Relaxed structures: Cmc21 Ge2ON2(110) on Fm-3m Ar(110)

2 cells of Ge2ON2(110) on 3 of Ar(110), with [001] along [001]; the film is strained by +1.3% and +0.4% in the plane and −0.3% along its normal. The learned potential PET-MAD placed the film on the substrate, for up to three pairs of terminations. DFT then relaxed up to 6 Å on each side of the interface, with the rest of the substrate held and the rest of the film rigid, and the same atoms of each slab alone.

The interface (30 Ar, 32 Ge, 32 N and 16 O atoms), relaxed in r2SCAN+rVV10:
110
Lattice="0 5.1765 0 -10.981 0 0 0 0 51.2" pbc="T T F"
Ar -9.166 2.585 6.727
Ar -5.506 2.585 6.727
Ar -1.846 2.585 6.727
Ar -7.33 5.165 8.651
Ar -3.669 5.165 8.651
Ar -0.009 5.165 8.651
Ar -9.161 2.585 10.562
Ar -5.501 2.585 10.562
Ar -1.841 2.585 10.562
Ar -7.321 0 12.559
Ar -3.66 0 12.559
Ar 0 0 12.559
Ar -9.151 2.588 14.389
Ar -5.49 2.588 14.389
Ar -1.83 2.588 14.389
Ar -7.321 0 16.22
Ar -3.66 0 16.22
Ar 0 0 16.22
Ar -9.151 2.588 18.05
Ar -5.49 2.588 18.05
Ar -1.83 2.588 18.05
Ar -3.612 0.013 19.921
Ar -7.261 5.163 19.912
Ar -10.929 0.019 20.107
Ar -8.001 2.551 22.253
Ar -4.271 2.611 22.293
Ar -0.639 2.608 22.606
Ar -6.063 5.144 23.971
Ar -2.543 0.111 24.22
Ar -9.688 5.072 24.188
N -10.431 2.065 26.589
N -4.937 2.068 26.571
Ge -10.742 3.7 27.02
Ge -5.257 3.703 27.003
O -6.827 4.434 27.043
O -1.324 4.441 27.051
N -9.513 4.722 27.825
N -4.022 4.726 27.8
Ge -9.713 1.353 28.069
Ge -4.221 1.357 28.053
Ge -7.957 3.916 28.333
Ge -2.469 3.918 28.326
N -8.094 2.116 28.59
N -2.604 2.118 28.582
O -10.774 1.653 29.48
O -5.281 1.655 29.465
Ge -6.97 1.325 29.819
Ge -1.486 1.327 29.818
N -1.846 4.702 29.85
N -7.325 4.7 29.852
N -7.27 2.11 31.451
N -1.784 2.11 31.452
Ge -7.602 3.909 31.482
Ge -2.112 3.909 31.482
O -9.259 4.306 31.901
O -3.769 4.306 31.901
N -6.487 4.696 32.707
N -0.997 4.696 32.707
Ge -6.667 1.321 32.992
Ge -1.177 1.321 32.992
Ge -10.391 3.902 33.186
Ge -4.9 3.902 33.186
N -10.567 2.105 33.471
N -5.077 2.105 33.471
O -7.776 1.713 34.3
O -2.286 1.713 34.3
Ge -9.448 1.314 34.694
Ge -3.958 1.314 34.694
N -9.788 4.695 34.724
N -4.298 4.695 34.724
N -9.738 2.105 36.326
N -4.247 2.105 36.326
Ge -10.059 3.909 36.356
Ge -4.569 3.909 36.356
O -6.225 4.306 36.774
O -0.735 4.306 36.774
N -8.944 4.696 37.58
N -3.453 4.696 37.58
Ge -9.124 1.321 37.865
Ge -3.634 1.321 37.865
Ge -7.357 3.902 38.059
Ge -1.867 3.902 38.059
N -7.534 2.105 38.345
N -2.043 2.105 38.345
O -10.233 1.713 39.174
O -4.743 1.713 39.174
Ge -6.415 1.314 39.568
Ge -0.924 1.314 39.568
N -6.754 4.695 39.597
N -1.264 4.695 39.597
N -6.718 2.104 41.196
N -1.228 2.104 41.196
Ge -7.071 3.907 41.221
Ge -1.58 3.907 41.221
O -8.762 4.234 41.556
O -3.271 4.234 41.556
N -5.954 4.699 42.453
N -0.463 4.699 42.453
Ge -6.088 1.323 42.719
Ge -0.597 1.323 42.719
Ge -9.825 3.936 42.965
Ge -4.335 3.936 42.965
N -10.017 2.128 43.218
N -4.527 2.128 43.218
Ge -8.793 1.104 44.008
Ge -3.303 1.104 44.008
O -7.219 1.823 44.016
O -1.728 1.823 44.016
N -9.123 4.655 44.449
N -3.632 4.655 44.449

The strained slab of Cmc21 Ge2ON2(110) alone (32 Ge, 32 N and 16 O atoms), relaxed in r2SCAN+rVV10:
80
Lattice="0 5.1765 0 -10.981 0 0 0 0 32" pbc="T T F"
N -10.446 2.055 7.069
N -4.956 2.055 7.069
Ge -10.756 3.69 7.498
Ge -5.266 3.69 7.499
O -6.832 4.429 7.511
O -1.341 4.428 7.511
N -9.521 4.715 8.289
N -4.03 4.715 8.289
Ge -9.716 1.345 8.543
Ge -4.226 1.346 8.543
Ge -7.964 3.909 8.799
Ge -2.474 3.909 8.799
N -8.096 2.109 9.058
N -2.606 2.109 9.058
O -10.772 1.641 9.959
O -5.282 1.641 9.959
Ge -6.977 1.318 10.292
Ge -1.486 1.318 10.292
N -7.337 4.692 10.321
N -1.846 4.692 10.321
N -7.286 2.102 11.922
N -1.795 2.102 11.922
Ge -7.615 3.901 11.952
Ge -2.125 3.901 11.952
O -9.272 4.298 12.371
O -3.782 4.298 12.371
N -6.5 4.688 13.177
N -1.01 4.688 13.177
Ge -6.68 1.313 13.462
Ge -1.19 1.313 13.462
Ge -10.404 3.895 13.656
Ge -4.913 3.895 13.656
N -10.58 2.098 13.941
N -5.09 2.098 13.941
O -7.789 1.705 14.77
O -2.299 1.705 14.77
Ge -9.461 1.306 15.164
Ge -3.971 1.306 15.164
N -9.801 4.688 15.194
N -4.311 4.688 15.194
N -9.751 2.098 16.796
N -4.26 2.098 16.796
Ge -10.072 3.901 16.826
Ge -4.582 3.901 16.826
O -6.238 4.298 17.244
O -0.748 4.298 17.244
N -8.957 4.688 18.05
N -3.466 4.688 18.05
Ge -9.137 1.313 18.335
Ge -3.647 1.313 18.335
Ge -7.37 3.895 18.529
Ge -1.88 3.895 18.529
N -7.547 2.098 18.815
N -2.056 2.098 18.815
O -10.246 1.705 19.644
O -4.756 1.705 19.644
Ge -6.428 1.306 20.038
Ge -0.937 1.306 20.038
N -6.767 4.688 20.067
N -1.277 4.688 20.067
N -6.731 2.097 21.666
N -1.241 2.097 21.666
Ge -7.084 3.899 21.691
Ge -1.593 3.899 21.691
O -8.775 4.226 22.026
O -3.284 4.226 22.026
N -5.967 4.691 22.923
N -0.476 4.691 22.923
Ge -6.101 1.316 23.189
Ge -0.61 1.316 23.189
Ge -9.838 3.929 23.435
Ge -4.348 3.929 23.435
N -10.03 2.12 23.688
N -4.54 2.12 23.688
Ge -8.806 1.096 24.478
Ge -3.316 1.096 24.478
O -7.232 1.815 24.486
O -1.742 1.815 24.486
N -9.136 4.647 24.919
N -3.645 4.647 24.919
